Relaxed structures from a DFT study of gaseous Y(vinyl)Cl2; name: dichloro(vinyl)yttrium

They can include metastable forms and fragments. An ion may have rearranged or come apart. Learned potentials proposed many of the starting structures.

The neutral form of Y(vinyl)Cl2 (2 C, 2 Cl, 3 H and 1 Y atoms, singlet), relaxed in ωB97X-D3(BJ):
8
pbc="F F F"
Y 1.133 -0.253 -0.68
C -1.198 0.106 0.412
C -0.107 0.541 1.047
H -2.235 0.179 0.729
H -1.16 -0.413 -0.579
H -0.26 1.032 2.004
Cl 1.744 1.316 -2.465
Cl 2.082 -2.507 -0.467

The cation of Y(vinyl)Cl2 (2 C, 2 Cl, 3 H and 1 Y atoms, charge +1, doublet), relaxed in ωB97X-D3(BJ):
8
pbc="F F F"
Y 1.736 0.296 0.167
C -1.277 0.246 -0.268
C -0.709 0.399 0.906
H -1.878 -0.646 -0.475
H -1.168 0.95 -1.093
H -0.84 -0.013 1.905
Cl 1.713 0.556 -2.192
Cl 2.423 -1.789 1.05

The anion of Y(vinyl)Cl2 (2 C, 2 Cl, 3 H and 1 Y atoms, charge -1, doublet), relaxed in ωB97X-D3(BJ):
8
pbc="F F F"
Y 0.947 0.798 0.76
C -1.042 -0.132 -0.906
C -0.768 -0.698 0.276
H -1.83 -0.426 -1.604
H -0.465 0.728 -1.294
H -1.401 -1.54 0.561
Cl 2.815 0.658 -0.935
Cl 1.744 0.613 3.141

The neutral form of Y(vinyl)Cl (2 C, 1 Cl, 3 H and 1 Y atoms, doublet), relaxed in ωB97X-D3(BJ):
7
pbc="F F F"
Y 0.998 0.857 -0.898
C -1.154 -0.212 0.194
C 0.067 -0.557 0.612
H -2.111 -0.578 0.561
H -1.319 0.53 -0.621
H 0.137 -1.289 1.413
Cl 3.383 1.249 -1.261

The cation of Y(vinyl)Cl (2 C, 1 Cl, 3 H and 1 Y atoms, charge +1, singlet), relaxed in ωB97X-D3(BJ):
7
pbc="F F F"
Y 0.861 1.319 -0.592
C -0.94 -0.329 0.059
C -0.005 0.021 0.943
H -1.747 -1.046 0.173
H -0.988 0.093 -0.982
H 0.003 -0.44 1.925
Cl 2.816 0.382 -1.526

The anion of Y(vinyl)Cl (2 C, 1 Cl, 3 H and 1 Y atoms, charge -1, singlet), relaxed in ωB97X-D3(BJ):
7
pbc="F F F"
Y 1.176 1.013 -1.181
C -1.339 -0.344 0.277
C -0.004 -0.309 0.417
H -2.016 -0.904 0.929
H -1.848 0.203 -0.523
H 0.364 -0.904 1.262
Cl 3.667 1.245 -1.182
